Relaxed structures: Pmmn Cu3Al(001) on Fm-3m LiCl(100)

5 cells of Cu3Al(001) on 8 of LiCl(100), with [010] along [001]; the film is strained by −0.3% and −2.6% in the plane and +1.3% along its normal. The learned potential PET-MAD placed the film on the substrate, for up to three pairs of terminations. DFT then relaxed up to 6 Å on each side of the interface, with the rest of the substrate held and the rest of the film rigid, and the same atoms of each slab alone.

The interface (30 Al, 64 Cl, 90 Cu and 64 Li atoms), relaxed in r2SCAN+rVV10:
248
Lattice="3.5939 3.5939 0 -14.3757 14.3757 0 0 0 46.08" pbc="T T F"
Cl -3.591 3.591 6.902
Cl 0.003 3.591 6.902
Cl -7.185 7.185 6.902
Cl -3.591 7.185 6.902
Cl -10.779 10.779 6.902
Cl -7.185 10.779 6.902
Cl -14.373 14.373 6.902
Cl -10.779 14.373 6.902
Li -1.794 1.8 7.078
Li 1.8 1.8 7.078
Li -5.388 5.394 7.078
Li -1.794 5.394 7.078
Li -8.982 8.988 7.078
Li -5.388 8.988 7.078
Li -12.576 12.582 7.078
Li -8.982 12.582 7.078
Li 0.009 0.006 9.443
Li -3.585 3.6 9.443
Li 0.009 3.6 9.443
Li -7.179 7.194 9.443
Li -3.585 7.194 9.443
Li -10.773 10.788 9.443
Li -7.179 10.788 9.443
Li -10.773 14.382 9.443
Cl 1.797 1.795 9.508
Cl -1.797 5.388 9.508
Cl 1.797 5.388 9.508
Cl -5.391 8.982 9.508
Cl -1.797 8.982 9.508
Cl -8.985 12.576 9.508
Cl -5.391 12.576 9.508
Cl -8.985 16.17 9.508
Cl 0 0 12.027
Li -1.797 1.797 12.027
Li 1.797 1.797 12.027
Cl -3.594 3.594 12.027
Cl 0 3.594 12.027
Li -5.391 5.391 12.027
Li -1.797 5.391 12.027
Cl -7.188 7.188 12.027
Cl -3.594 7.188 12.027
Li -8.985 8.985 12.027
Li -5.391 8.985 12.027
Cl -10.782 10.782 12.027
Cl -7.188 10.782 12.027
Li -12.579 12.579 12.027
Li -8.985 12.579 12.027
Cl -10.782 14.376 12.027
Li 0 0 14.568
Cl -1.797 1.797 14.568
Cl 1.797 1.797 14.568
Li -3.594 3.594 14.568
Li 0 3.594 14.568
Cl -5.391 5.391 14.568
Cl -1.797 5.391 14.568
Li -7.188 7.188 14.568
Li -3.594 7.188 14.568
Cl -8.985 8.985 14.568
Cl -5.391 8.985 14.568
Li -10.782 10.782 14.568
Li -7.188 10.782 14.568
Cl -12.579 12.579 14.568
Cl -8.985 12.579 14.568
Li -10.782 14.376 14.568
Cl 0 0 17.11
Li -1.797 1.797 17.11
Li 1.797 1.797 17.11
Cl -3.594 3.594 17.11
Cl 0 3.594 17.11
Li -5.391 5.391 17.11
Li -1.797 5.391 17.11
Cl -7.188 7.188 17.11
Cl -3.594 7.188 17.11
Li -8.985 8.985 17.11
Li -5.391 8.985 17.11
Cl -10.782 10.782 17.11
Cl -7.188 10.782 17.11
Li -12.579 12.579 17.11
Li -8.985 12.579 17.11
Cl -10.782 14.376 17.11
Li 0 0 19.651
Cl -1.797 1.797 19.651
Cl 1.797 1.797 19.651
Li -3.594 3.594 19.651
Li 0 3.594 19.651
Cl -5.391 5.391 19.651
Cl -1.797 5.391 19.651
Li -7.188 7.188 19.651
Li -3.594 7.188 19.651
Cl -8.985 8.985 19.651
Cl -5.391 8.985 19.651
Li -10.782 10.782 19.651
Li -7.188 10.782 19.651
Cl -12.579 12.579 19.651
Cl -8.985 12.579 19.651
Li -10.782 14.376 19.651
Li -1.79 1.806 22.201
Li 1.787 1.808 22.165
Cl -3.606 3.608 22.168
Cl 0.008 3.599 22.16
Li -5.404 5.415 22.19
Li -1.782 5.376 22.177
Cl -3.574 7.177 22.168
Li -8.978 8.986 22.155
Li -5.388 8.976 22.199
Cl -7.188 10.788 22.156
Cl -3.603 10.787 22.159
Li -12.556 12.569 22.196
Li -8.999 12.588 22.197
Cl -14.366 14.369 22.162
Cl -10.791 14.396 22.162
Cl -7.178 14.364 22.158
Cl -1.782 1.812 24.63
Li -3.583 7.209 24.648
Li -0.004 7.178 24.632
Cl -5.396 8.977 24.637
Li -7.181 10.793 24.603
Li -10.785 17.962 24.616
Cl 1.785 1.803 24.743
Li 0.035 3.62 24.726
Cl -5.4 5.424 24.713
Cl -1.784 5.371 24.739
Cl -8.973 8.994 24.739
Li -3.625 10.77 24.707
Cl -12.548 12.574 24.682
Cl -9 12.582 24.651
Li -10.761 14.394 24.66
Li -7.2 14.353 24.681
Cu -5.314 12.493 27.35
Cu 1.561 2.1 27.358
Cu -1.336 4.992 27.374
Cu -6.008 6.016 27.411
Cu -4.224 7.844 27.529
Cu -11.782 11.799 27.455
Cu -9.953 13.582 27.501
Cu -0.255 0.305 27.564
Cu -3.125 3.17 27.552
Cu -7.099 10.702 27.57
Al -0.755 2.675 28.135
Cu 1.003 4.433 28.128
Al -6.591 8.336 28.137
Cu -4.759 10.168 28.133
Al -9.458 11.22 28.142
Cu -7.634 13.046 28.14
Al -12.281 14.15 28.149
Cu -10.502 15.93 28.148
Al -3.667 5.511 28.154
Cu -1.877 7.301 28.153
Al 2.405 2.962 29.642
Al -0.462 5.837 29.645
Al -3.301 8.755 29.649
Al -6.16 11.643 29.641
Cu 0.643 1.199 29.71
Cu -2.231 4.071 29.71
Cu -5.117 6.938 29.711
Cu -7.994 9.809 29.71
Cu -10.864 12.69 29.712
Al -9.059 14.494 29.653
Cu -1.701 1.726 30.419
Cu -4.569 4.595 30.449
Cu -5.652 9.283 30.423
Cu -8.519 12.15 30.43
Cu -13.209 13.235 30.441
Cu 0.101 3.531 30.472
Cu -2.78 6.412 30.457
Cu -7.449 7.475 30.47
Cu -10.33 10.356 30.467
Cu -11.394 15.025 30.462
Cu -0.268 0.293 31.901
Cu 1.536 2.084 31.916
Cu -3.134 3.159 31.903
Cu -1.345 4.967 31.915
Cu -6.005 6.039 31.913
Cu -4.218 7.848 31.906
Cu -8.884 8.921 31.916
Cu -7.084 10.717 31.899
Cu -11.767 11.799 31.912
Cu -9.957 13.585 31.909
Al -0.8 2.629 32.713
Cu 0.997 4.426 32.697
Al -3.675 5.504 32.713
Cu -1.878 7.301 32.697
Al -6.55 8.379 32.713
Cu -4.753 10.176 32.697
Al -9.425 11.254 32.713
Cu -7.628 13.051 32.697
Al -12.3 14.129 32.713
Cu -10.504 15.926 32.697
Cu 0.638 1.19 34.184
Al 2.434 2.987 34.168
Cu -2.237 4.065 34.184
Al -0.441 5.862 34.168
Cu -5.113 6.941 34.184
Al -3.316 8.738 34.168
Cu -7.988 9.816 34.184
Al -6.191 11.613 34.168
Cu -10.863 12.691 34.184
Al -9.066 14.488 34.168
Cu -1.7 1.727 34.932
Cu 0.101 3.529 34.932
Cu -4.575 4.602 34.932
Cu -2.774 6.404 34.932
Cu -7.451 7.477 34.932
Cu -5.649 9.279 34.932
Cu -10.326 10.352 34.932
Cu -8.524 12.154 34.932
Cu -13.201 13.227 34.932
Cu -11.399 15.029 34.932
Cu -0.265 0.287 36.412
Cu 1.542 2.094 36.413
Cu -3.14 3.162 36.412
Cu -1.333 4.969 36.413
Cu -6.016 6.037 36.412
Cu -4.208 7.844 36.413
Cu -8.891 8.912 36.412
Cu -7.083 10.72 36.413
Cu -11.766 11.787 36.412
Cu -9.958 13.595 36.413
Al -0.8 2.628 37.144
Cu 0.998 4.424 37.129
Al -3.675 5.503 37.144
Cu -1.877 7.299 37.129
Al -6.55 8.378 37.144
Cu -4.752 10.174 37.129
Al -9.425 11.254 37.144
Cu -7.628 13.05 37.129
Al -12.3 14.129 37.144
Cu -10.503 15.925 37.129
Cu 0.638 1.188 38.679
Cu -2.238 4.063 38.679
Cu -5.113 6.938 38.679
Cu -7.988 9.813 38.679
Cu -10.863 12.688 38.679
Al 2.434 2.987 38.755
Al -0.441 5.862 38.755
Al -3.316 8.737 38.755
Al -6.191 11.612 38.755
Al -9.066 14.488 38.755
Cu -1.69 1.737 39.323
Cu 0.092 3.518 39.321
Cu -4.565 4.612 39.323
Cu -2.783 6.394 39.321
Cu -7.441 7.487 39.323
Cu -5.658 9.269 39.321
Cu -10.316 10.362 39.323
Cu -8.533 12.144 39.321
Cu -13.191 13.237 39.323
Cu -11.409 15.019 39.321

The strained slab of Pmmn Cu3Al(001) alone (30 Al and 90 Cu atoms), relaxed in r2SCAN+rVV10:
120
Lattice="3.5939 3.5939 0 -14.3757 14.3757 0 0 0 25.6" pbc="T T F"
Cu -0.266 0.285 6.861
Cu 1.548 2.099 6.861
Cu -3.141 3.16 6.861
Cu -1.327 4.974 6.861
Cu -6.016 6.035 6.861
Cu -4.202 7.849 6.861
Cu -8.892 8.91 6.861
Cu -7.077 10.725 6.861
Cu -11.767 11.785 6.861
Cu -9.953 13.6 6.861
Al -0.797 2.629 7.468
Cu 1 4.426 7.508
Al -3.672 5.505 7.467
Cu -1.875 7.302 7.508
Al -6.547 8.38 7.468
Cu -4.75 10.177 7.509
Al -9.422 11.255 7.467
Cu -7.625 13.052 7.509
Al -12.297 14.13 7.468
Cu -10.5 15.927 7.509
Al 2.438 2.989 9.034
Al -0.437 5.865 9.034
Al -3.312 8.74 9.034
Al -6.187 11.615 9.034
Al -9.062 14.49 9.034
Cu 0.641 1.192 9.077
Cu -2.234 4.068 9.077
Cu -5.109 6.943 9.077
Cu -7.984 9.818 9.077
Cu -10.859 12.693 9.077
Cu -1.694 1.732 9.806
Cu 0.102 3.528 9.806
Cu -4.569 4.607 9.806
Cu -2.773 6.403 9.806
Cu -7.444 7.482 9.806
Cu -5.649 9.278 9.806
Cu -10.32 10.358 9.806
Cu -8.524 12.153 9.806
Cu -13.195 13.233 9.806
Cu -11.399 15.028 9.806
Cu -0.257 0.295 11.277
Cu 1.539 2.091 11.277
Cu -3.132 3.17 11.277
Cu -1.336 4.966 11.277
Cu -6.007 6.045 11.277
Cu -4.211 7.841 11.277
Cu -8.882 8.92 11.277
Cu -7.086 10.716 11.277
Cu -11.757 11.795 11.277
Cu -9.961 13.591 11.277
Al -0.796 2.63 12.071
Cu 1.001 4.427 12.056
Al -3.671 5.506 12.071
Cu -1.875 7.302 12.056
Al -6.547 8.381 12.071
Cu -4.75 10.178 12.056
Al -9.422 11.256 12.071
Cu -7.625 13.053 12.056
Al -12.297 14.131 12.071
Cu -10.5 15.928 12.056
Cu 0.641 1.192 13.543
Al 2.438 2.989 13.527
Cu -2.234 4.067 13.543
Al -0.437 5.864 13.527
Cu -5.109 6.942 13.543
Al -3.312 8.739 13.527
Cu -7.984 9.817 13.543
Al -6.187 11.614 13.527
Cu -10.859 12.693 13.543
Al -9.063 14.49 13.527
Cu -1.697 1.728 14.29
Cu 0.105 3.53 14.29
Cu -4.572 4.604 14.29
Cu -2.77 6.406 14.29
Cu -7.447 7.479 14.29
Cu -5.645 9.281 14.29
Cu -10.322 10.354 14.29
Cu -8.521 12.156 14.29
Cu -13.197 13.229 14.29
Cu -11.396 15.031 14.29
Cu -0.262 0.288 15.771
Cu 1.546 2.096 15.772
Cu -3.137 3.163 15.771
Cu -1.329 4.971 15.772
Cu -6.012 6.039 15.771
Cu -4.204 7.846 15.772
Cu -8.887 8.914 15.771
Cu -7.08 10.721 15.772
Cu -11.762 11.789 15.771
Cu -9.955 13.596 15.772
Al -0.796 2.63 16.502
Cu 1.002 4.426 16.488
Al -3.672 5.505 16.502
Cu -1.874 7.301 16.488
Al -6.547 8.38 16.502
Cu -4.749 10.176 16.488
Al -9.422 11.255 16.502
Cu -7.624 13.051 16.488
Al -12.297 14.13 16.502
Cu -10.499 15.927 16.488
Cu 0.641 1.19 18.038
Cu -2.234 4.065 18.038
Cu -5.109 6.94 18.038
Cu -7.984 9.815 18.038
Cu -10.859 12.69 18.038
Al 2.438 2.989 18.114
Al -0.437 5.864 18.114
Al -3.312 8.739 18.114
Al -6.188 11.614 18.114
Al -9.063 14.489 18.114
Cu -1.687 1.738 18.682
Cu 0.096 3.52 18.679
Cu -4.562 4.614 18.682
Cu -2.78 6.395 18.679
Cu -7.437 7.489 18.682
Cu -5.655 9.271 18.679
Cu -10.312 10.364 18.682
Cu -8.53 12.146 18.679
Cu -13.187 13.239 18.682
Cu -11.405 15.021 18.679

The interface (30 Al, 64 Cl, 90 Cu and 64 Li atoms), relaxed in r2SCAN+rVV10:
248
Lattice="3.5939 3.5939 0 -14.3757 14.3757 0 0 0 46.08" pbc="T T F"
Cl -3.591 3.591 6.789
Cl 0.003 3.591 6.789
Cl -7.185 7.185 6.789
Cl -3.591 7.185 6.789
Cl -10.779 10.779 6.789
Cl -7.185 10.779 6.789
Cl -14.373 14.373 6.789
Cl -10.779 14.373 6.789
Li -1.794 1.8 6.965
Li 1.8 1.8 6.965
Li -5.388 5.394 6.965
Li -1.794 5.394 6.965
Li -8.982 8.988 6.965
Li -5.388 8.988 6.965
Li -12.576 12.582 6.965
Li -8.982 12.582 6.965
Li 0.009 0.006 9.329
Li -3.585 3.6 9.329
Li 0.009 3.6 9.329
Li -7.179 7.194 9.329
Li -3.585 7.194 9.329
Li -10.773 10.788 9.329
Li -7.179 10.788 9.329
Li -10.773 14.382 9.329
Cl 1.797 1.795 9.395
Cl -1.797 5.388 9.395
Cl 1.797 5.388 9.395
Cl -5.391 8.982 9.395
Cl -1.797 8.982 9.395
Cl -8.985 12.576 9.395
Cl -5.391 12.576 9.395
Cl -8.985 16.17 9.395
Cl 0 0 11.914
Li -1.797 1.797 11.914
Li 1.797 1.797 11.914
Cl -3.594 3.594 11.914
Cl 0 3.594 11.914
Li -5.391 5.391 11.914
Li -1.797 5.391 11.914
Cl -7.188 7.188 11.914
Cl -3.594 7.188 11.914
Li -8.985 8.985 11.914
Li -5.391 8.985 11.914
Cl -10.782 10.782 11.914
Cl -7.188 10.782 11.914
Li -12.579 12.579 11.914
Li -8.985 12.579 11.914
Cl -10.782 14.376 11.914
Li 0 0 14.455
Cl -1.797 1.797 14.455
Cl 1.797 1.797 14.455
Li -3.594 3.594 14.455
Li 0 3.594 14.455
Cl -5.391 5.391 14.455
Cl -1.797 5.391 14.455
Li -7.188 7.188 14.455
Li -3.594 7.188 14.455
Cl -8.985 8.985 14.455
Cl -5.391 8.985 14.455
Li -10.782 10.782 14.455
Li -7.188 10.782 14.455
Cl -12.579 12.579 14.455
Cl -8.985 12.579 14.455
Li -10.782 14.376 14.455
Cl 0 0 16.997
Li -1.797 1.797 16.997
Li 1.797 1.797 16.997
Cl -3.594 3.594 16.997
Cl 0 3.594 16.997
Li -5.391 5.391 16.997
Li -1.797 5.391 16.997
Cl -7.188 7.188 16.997
Cl -3.594 7.188 16.997
Li -8.985 8.985 16.997
Li -5.391 8.985 16.997
Cl -10.782 10.782 16.997
Cl -7.188 10.782 16.997
Li -12.579 12.579 16.997
Li -8.985 12.579 16.997
Cl -10.782 14.376 16.997
Li 0 0 19.538
Cl -1.797 1.797 19.538
Cl 1.797 1.797 19.538
Li -3.594 3.594 19.538
Li 0 3.594 19.538
Cl -5.391 5.391 19.538
Cl -1.797 5.391 19.538
Li -7.188 7.188 19.538
Li -3.594 7.188 19.538
Cl -8.985 8.985 19.538
Cl -5.391 8.985 19.538
Li -10.782 10.782 19.538
Li -7.188 10.782 19.538
Cl -12.579 12.579 19.538
Cl -8.985 12.579 19.538
Li -10.782 14.376 19.538
Li -1.812 1.817 22.032
Li -5.378 5.383 22.01
Cl -10.778 10.781 22.033
Cl -0.029 0.032 22.053
Cl -3.599 3.603 22.064
Cl 0.003 3.595 22.085
Li -1.794 5.392 22.117
Cl -7.157 7.16 22.054
Cl -3.594 7.192 22.086
Li -8.975 8.978 22.073
Li -5.412 9.009 22.102
Cl -7.192 10.788 22.059
Li -12.584 12.587 22.078
Li -8.989 12.585 22.064
Cl -10.778 14.375 22.058
Li -12.556 16.153 22.096
Li -7.191 14.374 24.426
Li -7.202 7.203 24.498
Cl -8.971 8.975 24.536
Cl -12.585 12.589 24.525
Li -10.773 17.959 24.479
Cl 1.799 1.8 24.615
Li -3.596 3.598 24.582
Li 0.011 3.59 24.599
Cl -1.798 5.399 24.567
Li -3.599 7.2 24.587
Cl -5.389 8.988 24.596
Cl -1.828 1.837 24.693
Cl -5.365 5.375 24.724
Li -7.199 10.796 24.674
Cl -8.985 12.583 24.662
Li -10.773 14.37 24.702
Al -2.185 2.242 27.426
Al -5.1 5.156 27.393
Cu -9.034 12.688 27.461
Cu -11.919 15.572 27.542
Cu -0.416 4.065 27.629
Cu -3.283 6.932 27.637
Al -7.973 8.031 27.59
Cu -6.152 9.804 27.569
Al -10.835 10.894 27.645
Al -13.694 13.753 27.613
Cu 0.121 1.726 28.244
Cu 1.927 3.53 28.243
Cu -2.774 4.574 28.195
Cu -0.923 6.425 28.194
Cu -5.626 7.461 28.235
Cu -3.811 9.279 28.235
Cu -8.48 10.368 28.244
Cu -6.716 12.133 28.246
Cu -11.353 13.247 28.243
Cu -9.594 15.005 28.244
Cu -1.325 3.159 29.758
Cu 0.494 4.977 29.756
Cu -4.192 6.022 29.754
Cu -2.369 7.846 29.751
Cu -7.048 8.916 29.78
Cu -5.263 10.702 29.78
Cu -9.914 11.809 29.772
Cu -8.155 13.568 29.774
Cu -12.803 14.679 29.781
Cu -11.025 16.456 29.781
Cu -0.767 0.826 30.515
Al 1.019 2.635 30.534
Cu -3.644 3.703 30.521
Al -1.848 5.502 30.488
Cu -6.522 6.581 30.518
Al -4.714 8.367 30.523
Cu -9.397 9.457 30.492
Cu -12.268 12.327 30.487
Al -7.594 11.247 30.56
Al -10.475 14.128 30.563
Al -2.206 2.265 31.998
Cu -0.418 4.072 32.013
Al -5.083 5.141 31.996
Cu -3.279 6.932 32.011
Al -7.96 8.02 32.004
Cu -6.152 9.805 32.026
Al -10.832 10.893 31.996
Cu -9.034 12.688 32.031
Al -13.704 13.764 32.003
Cu -11.917 15.571 32.029
Cu 0.127 1.724 32.803
Cu 1.929 3.528 32.804
Cu -2.748 4.599 32.803
Cu -0.947 6.403 32.804
Cu -5.623 7.474 32.803
Cu -3.822 9.278 32.804
Cu -8.498 10.349 32.803
Cu -6.697 12.153 32.804
Cu -11.374 13.224 32.803
Cu -9.572 15.028 32.804
Cu -1.307 3.168 34.258
Cu 0.486 4.958 34.258
Cu -4.182 6.043 34.258
Cu -2.389 7.833 34.258
Cu -7.057 8.918 34.258
Cu -5.264 10.708 34.258
Cu -9.932 11.793 34.258
Cu -8.139 13.584 34.258
Cu -12.807 14.668 34.258
Cu -11.014 16.459 34.258
Cu -0.769 0.828 35.011
Al 1.027 2.626 35.01
Cu -3.644 3.703 35.011
Al -1.848 5.501 35.01
Cu -6.52 6.578 35.011
Al -4.723 8.377 35.01
Cu -9.395 9.453 35.011
Al -7.598 11.252 35.01
Cu -12.27 12.328 35.011
Al -10.473 14.127 35.01
Al -2.207 2.266 36.489
Cu -0.41 4.062 36.513
Al -5.082 5.141 36.489
Cu -3.285 6.937 36.513
Al -7.957 8.016 36.489
Cu -6.16 9.812 36.513
Al -10.832 10.891 36.489
Cu -9.035 12.688 36.513
Al -13.707 13.766 36.489
Cu -11.911 15.563 36.513
Cu 0.129 1.726 37.23
Cu 1.927 3.523 37.229
Cu -2.746 4.601 37.23
Cu -0.948 6.398 37.229
Cu -5.621 7.476 37.23
Cu -3.823 9.273 37.229
Cu -8.496 10.351 37.23
Cu -6.698 12.148 37.229
Cu -11.372 13.226 37.23
Cu -9.573 15.024 37.229
Cu -1.311 3.158 38.761
Cu 0.494 4.963 38.762
Cu -4.186 6.033 38.761
Cu -2.381 7.838 38.762
Cu -7.062 8.908 38.761
Cu -5.256 10.713 38.762
Cu -9.937 11.783 38.761
Cu -8.131 13.588 38.762
Cu -12.812 14.658 38.761
Cu -11.006 16.463 38.762
Cu -0.768 0.825 39.407
Al 1.028 2.623 39.449
Cu -3.643 3.7 39.407
Al -1.847 5.498 39.449
Cu -6.518 6.575 39.407
Al -4.722 8.373 39.449
Cu -9.393 9.45 39.407
Al -7.597 11.249 39.449
Cu -12.268 12.326 39.407
Al -10.472 14.124 39.449

The strained slab of Pmmn Cu3Al(001) alone (30 Al and 90 Cu atoms), relaxed in r2SCAN+rVV10:
120
Lattice="3.5939 3.5939 0 -14.3757 14.3757 0 0 0 25.6" pbc="T T F"
Al -2.207 2.272 6.812
Al -5.082 5.147 6.812
Al -7.958 8.022 6.812
Al -10.833 10.898 6.812
Al -13.708 13.773 6.812
Cu -0.41 4.069 6.866
Cu -3.285 6.944 6.866
Cu -6.161 9.819 6.866
Cu -9.036 12.694 6.866
Cu -11.911 15.569 6.866
Cu 0.128 1.732 7.508
Cu 1.926 3.53 7.508
Cu -2.747 4.607 7.508
Cu -0.949 6.405 7.508
Cu -5.622 7.483 7.508
Cu -3.824 9.281 7.508
Cu -8.497 10.358 7.508
Cu -6.699 12.156 7.508
Cu -11.373 13.233 7.508
Cu -9.575 15.031 7.508
Cu -1.308 3.172 9.048
Cu 0.487 4.967 9.048
Cu -4.183 6.047 9.048
Cu -2.388 7.842 9.048
Cu -7.058 8.922 9.048
Cu -5.263 10.718 9.048
Cu -9.933 11.797 9.048
Cu -8.138 13.593 9.048
Cu -12.809 14.673 9.048
Cu -11.013 16.468 9.048
Cu -0.77 0.835 9.778
Al 1.027 2.632 9.807
Cu -3.645 3.71 9.778
Al -1.848 5.507 9.807
Cu -6.52 6.585 9.778
Al -4.723 8.382 9.807
Cu -9.395 9.46 9.778
Al -7.598 11.258 9.807
Cu -12.271 12.336 9.778
Al -10.473 14.133 9.807
Al -2.207 2.273 11.277
Cu -0.41 4.07 11.296
Al -5.082 5.148 11.277
Cu -3.285 6.945 11.296
Al -7.958 8.023 11.277
Cu -6.161 9.82 11.296
Al -10.833 10.898 11.277
Cu -9.036 12.695 11.296
Al -13.708 13.774 11.277
Cu -11.911 15.57 11.296
Cu 0.126 1.73 12.072
Cu 1.928 3.534 12.072
Cu -2.749 4.606 12.072
Cu -0.947 6.41 12.072
Cu -5.624 7.481 12.072
Cu -3.822 9.285 12.072
Cu -8.499 10.356 12.072
Cu -6.697 12.16 12.072
Cu -11.374 13.231 12.072
Cu -9.572 15.035 12.072
Cu -1.307 3.175 13.527
Cu 0.486 4.965 13.527
Cu -4.182 6.05 13.527
Cu -2.39 7.84 13.527
Cu -7.058 8.925 13.527
Cu -5.265 10.715 13.527
Cu -9.933 11.8 13.527
Cu -8.14 13.59 13.527
Cu -12.808 14.675 13.527
Cu -11.015 16.465 13.527
Cu -0.77 0.835 14.28
Al 1.027 2.633 14.279
Cu -3.645 3.71 14.28
Al -1.848 5.508 14.279
Cu -6.52 6.585 14.28
Al -4.723 8.383 14.279
Cu -9.395 9.46 14.28
Al -7.599 11.258 14.279
Cu -12.271 12.335 14.28
Al -10.474 14.133 14.279
Al -2.207 2.272 15.757
Cu -0.41 4.069 15.782
Al -5.083 5.147 15.757
Cu -3.286 6.944 15.782
Al -7.958 8.023 15.757
Cu -6.161 9.819 15.782
Al -10.833 10.898 15.757
Cu -9.036 12.694 15.782
Al -13.708 13.773 15.757
Cu -11.911 15.569 15.782
Cu 0.129 1.732 16.498
Cu 1.927 3.53 16.498
Cu -2.747 4.607 16.498
Cu -0.949 6.405 16.498
Cu -5.622 7.482 16.498
Cu -3.824 9.28 16.498
Cu -8.497 10.358 16.498
Cu -6.699 12.155 16.498
Cu -11.372 13.233 16.498
Cu -9.574 15.03 16.498
Cu -1.312 3.164 18.029
Cu 0.494 4.969 18.03
Cu -4.187 6.04 18.029
Cu -2.381 7.845 18.03
Cu -7.062 8.915 18.029
Cu -5.256 10.72 18.03
Cu -9.937 11.79 18.029
Cu -8.132 13.595 18.03
Cu -12.812 14.665 18.029
Cu -11.007 16.47 18.03
Cu -0.768 0.832 18.675
Al 1.028 2.63 18.717
Cu -3.643 3.707 18.675
Al -1.847 5.505 18.717
Cu -6.519 6.582 18.675
Al -4.723 8.38 18.717
Cu -9.394 9.457 18.675
Al -7.598 11.255 18.717
Cu -12.269 12.332 18.675
Al -10.473 14.13 18.717
